Relaxed structures: Cmcm ZrSi2(010) on P-6m2 WC(10-10)

5 cells of ZrSi2(010) on 8 of WC(10-10), with [201] along [1-213]; the film is strained by −0.1% and −2.2% in the plane and +1.1% along its normal. The learned potential PET-MAD placed the film on the substrate, for up to three pairs of terminations. DFT then relaxed up to 6 Å on each side of the interface, with the rest of the substrate held and the rest of the film rigid, and the same atoms of each slab alone.

The strained slab of Cmcm ZrSi2(010) alone (40 Si and 20 Zr atoms), relaxed in r2SCAN+rVV10:
60
Lattice="5.6658 5.8098 0 -5.6658 5.8098 0 0 0 25.6" pbc="T T F"
Zr 2.479 3.393 6.472
Zr -0.919 4.553 6.473
Zr -4.318 5.715 6.472
Zr 3.612 6.881 6.472
Zr 0.215 8.043 6.472
Si 0.214 2.229 6.919
Si -3.185 3.394 6.937
Si 1.346 5.718 6.918
Si -2.052 6.879 6.905
Si -0.92 10.366 6.913
Si -1.48 2.811 8.571
Si 3.05 5.137 8.565
Si -0.353 6.299 8.563
Si -3.747 7.459 8.563
Si 0.778 9.786 8.57
Zr -0.35 0.489 9.468
Zr 0.784 3.975 9.468
Zr -2.616 5.136 9.468
Zr 1.915 7.461 9.468
Zr -1.484 8.623 9.469
Si 0.219 2.233 11.6
Si -3.181 3.395 11.6
Si 2.484 3.395 11.612
Si -0.915 4.557 11.612
Si -4.314 5.719 11.612
Si 1.352 5.719 11.6
Si -2.048 6.881 11.6
Si 3.618 6.881 11.612
Si 0.218 8.043 11.612
Si -0.914 10.367 11.6
Zr -1.483 2.813 13.759
Zr 3.05 5.137 13.759
Zr -0.35 6.299 13.759
Zr -3.749 7.461 13.759
Zr 0.783 9.785 13.759
Si -0.35 0.49 14.576
Si 0.783 3.976 14.576
Si -2.617 5.138 14.576
Si 1.916 7.462 14.576
Si -1.484 8.623 14.576
Si 2.482 3.393 16.142
Si -0.917 4.555 16.142
Si -4.317 5.717 16.142
Si 3.615 6.879 16.142
Si 0.216 8.041 16.142
Zr 0.217 2.23 16.893
Zr -3.183 3.392 16.893
Zr 1.35 5.716 16.893
Zr -2.049 6.878 16.893
Zr -0.916 10.364 16.893
Si -0.344 0.488 19.079
Si -1.485 2.816 19.087
Si 0.789 3.974 19.079
Si -2.61 5.136 19.079
Si 3.048 5.139 19.087
Si -0.351 6.301 19.087
Si -3.751 7.463 19.087
Si 1.922 7.46 19.079
Si -1.477 8.622 19.079
Si 0.782 9.787 19.087

The interface (40 C, 40 Si, 40 W and 20 Zr atoms), relaxed in r2SCAN+rVV10:
140
Lattice="5.6658 5.8098 0 -5.6658 5.8098 0 0 0 40.32" pbc="T T F"
W -0.002 2.905 7.413
W 2.83 2.905 7.413
W -2.835 5.809 7.413
W -0.002 5.809 7.413
W 2.83 5.809 7.413
W 5.663 5.809 7.413
W -0.002 8.714 7.413
W 2.83 8.714 7.413
C 1.413 1.452 8.139
C -1.42 4.357 8.139
C 1.413 4.357 8.139
C 4.246 4.357 8.139
C -1.42 7.262 8.139
C 1.413 7.262 8.139
C 4.246 7.262 8.139
C 1.413 10.167 8.139
W -0.001 1.452 9.844
W -2.834 4.357 9.844
W -0.002 4.357 9.844
W 2.831 4.357 9.844
W -2.834 7.262 9.844
W -0.001 7.262 9.844
W 2.831 7.262 9.844
W -0.001 10.167 9.844
C -1.421 2.905 10.7
C 1.411 2.905 10.7
C -4.254 5.81 10.7
C -1.421 5.81 10.7
C 1.411 5.81 10.7
C 4.244 5.81 10.7
C -1.422 8.715 10.7
C 1.411 8.715 10.7
W 0 0 12.374
W -2.833 2.905 12.374
W 0 2.905 12.374
W 2.833 2.905 12.374
W -2.833 5.81 12.374
W 0 5.81 12.374
W 2.833 5.81 12.374
W 0 8.715 12.374
C -1.416 1.453 13.212
C 1.416 1.452 13.212
C -4.249 4.357 13.212
C -1.416 4.357 13.212
C 1.416 4.357 13.212
C 4.249 4.357 13.212
C -1.416 7.262 13.212
C 1.416 7.262 13.212
W 0.003 1.453 14.889
W -2.832 4.362 14.884
W 0.006 4.354 14.887
W 2.839 4.36 14.894
W -2.829 7.267 14.89
W -0.003 7.259 14.884
W 2.834 7.269 14.873
W -0.001 10.166 14.895
C -1.409 2.905 15.723
C 1.429 2.915 15.724
C -4.25 5.81 15.717
C -1.412 5.8 15.726
C 1.422 5.814 15.706
C 4.262 5.809 15.741
C 1.403 8.713 15.705
C -1.416 8.715 15.753
W -0.014 0.026 17.407
W 0.027 2.92 17.4
W -2.838 5.79 17.393
W 0.007 5.803 17.386
W 2.825 5.858 17.379
W -2.817 8.694 17.418
W 0.01 8.69 17.419
W 2.813 8.693 17.356
C -4.221 7.255 18.059
C 1.416 7.273 18.124
C -1.381 1.492 18.21
C -1.451 4.321 18.211
C -4.226 4.39 18.155
C 1.448 4.379 18.21
C -1.384 7.215 18.199
C 4.23 4.353 18.355
Si -1.657 2.87 19.593
Si 2.71 4.888 19.618
Si 0.334 10.043 19.635
Si -0.74 6.362 19.795
Si -3.975 7.428 19.872
Zr 1.64 7.508 20.422
Zr 0.489 4 20.598
Zr -2.925 5.077 20.617
Zr 4.979 6.421 20.601
Zr -1.707 8.612 20.609
Si -0.073 2.263 22.744
Si 2.199 3.405 22.744
Si -1.212 4.576 22.745
Si 4.455 4.605 22.722
Si -4.621 5.752 22.743
Si 1.061 5.757 22.703
Si -2.35 6.88 22.733
Si 3.301 6.905 22.722
Si -0.056 8.05 22.736
Si 2.173 9.218 22.706
Zr 1.618 1.671 24.902
Zr -1.781 2.833 24.902
Zr 2.751 5.157 24.902
Zr -0.648 6.319 24.902
Zr 0.485 9.805 24.902
Si 0.484 3.995 25.719
Si -2.915 5.157 25.719
Si 5.017 6.319 25.719
Si 1.618 7.481 25.719
Si -1.782 8.643 25.719
Si 2.185 3.415 27.268
Si -1.215 4.577 27.268
Si -4.614 5.739 27.268
Si 3.318 6.901 27.268
Si -0.081 8.063 27.268
Zr -0.081 2.253 28.084
Zr 4.451 4.577 28.084
Zr 1.052 5.739 28.084
Zr -2.347 6.901 28.084
Zr 2.185 9.225 28.084
Si 1.619 1.672 30.244
Si -1.78 2.834 30.244
Si 0.485 3.997 30.227
Si -2.914 5.159 30.227
Si 2.752 5.158 30.244
Si -0.647 6.32 30.244
Si 5.018 6.321 30.227
Si 1.618 7.483 30.227
Si -1.781 8.645 30.227
Si 0.486 9.806 30.244
Zr 2.182 3.413 32.355
Zr -1.217 4.575 32.355
Zr -4.617 5.737 32.355
Zr 3.315 6.899 32.355
Zr -0.084 8.061 32.355
Si -0.085 2.25 32.995
Si 4.448 4.574 32.995
Si 1.048 5.736 32.995
Si -2.351 6.898 32.995
Si 2.181 9.222 32.995

The strained slab of Cmcm ZrSi2(010) alone (40 Si and 20 Zr atoms), relaxed in r2SCAN+rVV10:
60
Lattice="5.6658 5.8098 0 -5.6658 5.8098 0 0 0 26.88" pbc="T T F"
Si -1.64 2.832 6.981
Si 2.893 5.155 6.981
Si -0.507 6.317 6.981
Si -3.906 7.479 6.981
Si 0.626 9.803 6.981
Zr 0.626 3.994 7.564
Zr -2.773 5.155 7.564
Zr 5.159 6.317 7.564
Zr 1.76 7.479 7.564
Zr -1.64 8.641 7.564
Si 0.058 2.25 9.678
Si 2.325 3.411 9.7
Si -1.074 4.573 9.7
Si -4.474 5.735 9.7
Si 1.191 5.736 9.678
Si -2.208 6.898 9.678
Si 3.458 6.897 9.7
Si 0.059 8.059 9.7
Si 2.325 9.222 9.678
Si -1.075 10.384 9.678
Zr -1.643 2.83 11.849
Zr 2.89 5.154 11.849
Zr -0.509 6.316 11.849
Zr -3.909 7.478 11.849
Zr 0.624 9.802 11.849
Si 0.623 3.992 12.666
Si -2.776 5.154 12.666
Si 5.156 6.316 12.666
Si 1.756 7.478 12.666
Si -1.643 8.64 12.666
Si 2.324 3.412 14.215
Si -1.076 4.574 14.215
Si -4.475 5.736 14.215
Si 3.457 6.898 14.215
Si 0.057 8.06 14.215
Zr 0.058 2.251 15.031
Zr 1.191 5.736 15.031
Zr -2.208 6.898 15.031
Zr 2.324 9.222 15.031
Zr -1.075 10.384 15.031
Si -1.641 2.832 17.191
Si 0.624 3.994 17.174
Si -2.776 5.156 17.174
Si 2.891 5.155 17.191
Si -0.508 6.317 17.191
Si 5.157 6.318 17.174
Si -3.908 7.479 17.191
Si 1.757 7.48 17.174
Si -1.642 8.642 17.174
Si 0.625 9.803 17.191
Zr 2.321 3.41 19.302
Zr -1.078 4.572 19.302
Zr -4.478 5.734 19.302
Zr 3.454 6.896 19.302
Zr 0.055 8.058 19.302
Si 0.054 2.247 19.942
Si 1.187 5.733 19.942
Si -2.212 6.895 19.942
Si 2.32 9.219 19.942
Si -1.079 10.381 19.942

The interface (40 C, 40 Si, 40 W and 20 Zr atoms), relaxed in r2SCAN+rVV10:
140
Lattice="5.6658 5.8098 0 -5.6658 5.8098 0 0 0 38.4" pbc="T T F"
W -0.002 2.905 6.657
W 2.83 2.905 6.657
W -2.835 5.809 6.657
W -0.002 5.809 6.657
W 2.83 5.809 6.657
W 5.663 5.809 6.657
W -0.002 8.714 6.657
W 2.83 8.714 6.657
C 1.413 1.452 7.383
C -1.42 4.357 7.383
C 1.413 4.357 7.383
C 4.246 4.357 7.383
C -1.42 7.262 7.383
C 1.413 7.262 7.383
C 4.246 7.262 7.383
C 1.413 10.167 7.383
W -0.001 1.452 9.088
W -2.834 4.357 9.088
W -0.002 4.357 9.088
W 2.831 4.357 9.088
W -2.834 7.262 9.088
W -0.001 7.262 9.088
W 2.831 7.262 9.088
W -0.001 10.167 9.088
C -1.421 2.905 9.944
C 1.411 2.905 9.944
C -4.254 5.81 9.944
C -1.421 5.81 9.944
C 1.411 5.81 9.944
C 4.244 5.81 9.944
C -1.422 8.715 9.944
C 1.411 8.715 9.944
W 0 0 11.618
W -2.833 2.905 11.618
W 0 2.905 11.618
W 2.833 2.905 11.618
W -2.833 5.81 11.618
W 0 5.81 11.618
W 2.833 5.81 11.618
W 0 8.715 11.618
C -1.416 1.453 12.457
C 1.416 1.452 12.457
C -4.249 4.357 12.457
C -1.416 4.357 12.457
C 1.416 4.357 12.457
C 4.249 4.357 12.457
C -1.416 7.262 12.457
C 1.416 7.262 12.457
W 0.001 1.456 14.125
W -2.832 4.354 14.135
W -0.001 4.353 14.13
W 2.831 4.351 14.134
W -2.83 7.268 14.134
W 0.001 7.266 14.13
W 2.832 7.265 14.135
W -0.001 10.163 14.125
C -4.24 5.815 14.946
C 4.241 5.804 14.946
C -1.42 2.899 14.982
C 1.42 2.909 14.983
C -1.42 5.807 14.96
C 1.42 5.812 14.96
C -1.419 8.71 14.983
C 1.421 8.72 14.981
W 0 0 16.556
W 0.002 2.909 16.639
W -2.831 5.807 16.636
W 0.001 5.809 16.592
W 2.831 5.811 16.636
W -0.002 8.71 16.639
W -2.833 2.905 16.686
W 2.833 2.904 16.689
C 1.352 1.447 17.397
C -1.365 4.35 17.403
C -4.253 4.42 17.393
C 1.427 4.411 17.412
C -1.426 7.207 17.412
C 4.253 7.198 17.394
C 1.365 7.269 17.402
C -1.352 10.172 17.397
Si 0.69 1.774 19.144
Si 0.649 7.561 19.15
Si -0.693 9.844 19.145
Si -0.65 4.052 19.15
Si -3.936 5.065 19.151
Si 1.711 5.121 19.173
Si -1.72 6.497 19.173
Si 3.936 6.549 19.15
Si -2.834 8.712 19.387
Si 2.833 8.713 19.391
Zr 0.001 11.617 21.182
Zr 1.126 3.501 21.349
Zr -2.25 4.654 21.34
Zr 2.252 6.962 21.34
Zr -1.125 8.115 21.349
Si -1.138 2.303 22.154
Si 3.409 4.65 22.157
Si 0.001 5.808 22.179
Si -3.407 6.966 22.158
Si 1.14 9.313 22.154
Si 0.567 1.741 23.698
Si 1.7 5.227 23.698
Si -1.699 6.389 23.698
Si 2.833 8.713 23.698
Si -0.566 9.875 23.698
Zr -0.566 4.065 24.515
Zr -3.965 5.227 24.515
Zr 3.967 6.389 24.515
Zr 0.567 7.551 24.515
Zr -2.832 8.713 24.515
Si -1.131 2.322 26.661
Si 1.135 3.483 26.673
Si -2.264 4.645 26.673
Si 3.402 4.646 26.661
Si -5.664 5.807 26.673
Si 0.002 5.808 26.661
Si -3.397 6.97 26.661
Si 2.268 6.969 26.673
Si -1.131 8.131 26.673
Si 1.136 9.293 26.661
Zr 0.566 1.738 28.79
Zr 1.699 5.224 28.79
Zr -1.7 6.386 28.79
Zr 2.832 8.71 28.79
Zr -0.567 9.872 28.79
Si -0.567 4.063 29.715
Si -3.967 5.225 29.715
Si 3.965 6.387 29.715
Si 0.566 7.548 29.715
Si -2.834 8.71 29.715
Si 1.131 3.48 31.417
Si -2.268 4.642 31.417
Si 2.264 6.966 31.417
Si -1.135 8.128 31.417
Si -0.002 11.614 31.417
Zr -1.136 2.32 31.756
Zr 3.397 4.644 31.756
Zr -0.003 5.806 31.756
Zr -3.402 6.968 31.756
Zr 1.13 9.292 31.756

The strained slab of Cmcm ZrSi2(010) alone (40 Si and 20 Zr atoms), relaxed in r2SCAN+rVV10:
60
Lattice="5.6658 5.8098 0 -5.6658 5.8098 0 0 0 25.6" pbc="T T F"
Si 0.571 1.74 6.542
Si -2.829 2.902 6.542
Si -0.562 4.063 6.457
Si -3.962 5.225 6.457
Si 1.704 5.226 6.542
Si -1.695 6.387 6.542
Si 3.97 6.387 6.457
Si 0.571 7.549 6.457
Si -2.829 8.711 6.457
Si -0.562 9.873 6.542
Zr 1.138 3.483 8.737
Zr -2.262 4.645 8.737
Zr -5.661 5.806 8.737
Zr 2.271 6.968 8.737
Zr -1.129 8.13 8.737
Si -1.129 2.321 9.464
Si 3.404 4.645 9.464
Si 0.004 5.806 9.464
Si -3.395 6.968 9.464
Si 1.137 9.292 9.464
Si 0.571 1.74 11.028
Si -2.828 2.901 11.028
Si 1.704 5.225 11.028
Si -1.695 6.387 11.028
Si -0.562 9.873 11.028
Zr -0.562 4.064 11.844
Zr -3.961 5.226 11.844
Zr 3.971 6.388 11.844
Zr 0.571 7.549 11.844
Zr -2.828 8.711 11.844
Si -1.127 2.32 13.99
Si 1.139 3.482 14.002
Si -2.26 4.644 14.002
Si 3.406 4.644 13.99
Si -5.66 5.806 14.002
Si 0.006 5.806 13.99
Si -3.393 6.968 13.99
Si 2.272 6.968 14.002
Si -1.127 8.13 14.002
Si 1.14 9.292 13.99
Zr 0.57 1.737 16.12
Zr 1.703 5.223 16.12
Zr -1.696 6.385 16.12
Zr 2.836 8.709 16.12
Zr -0.563 9.871 16.12
Si -0.563 4.061 17.044
Si -3.963 5.223 17.044
Si 3.969 6.385 17.044
Si 0.57 7.547 17.044
Si -2.83 8.709 17.044
Si 1.135 3.479 18.746
Si -2.264 4.641 18.746
Si 2.269 6.965 18.746
Si -1.131 8.127 18.746
Si 0.002 11.613 18.746
Zr -1.132 2.319 19.085
Zr 3.401 4.643 19.085
Zr 0.001 5.805 19.085
Zr -3.398 6.967 19.085
Zr 1.134 9.291 19.085
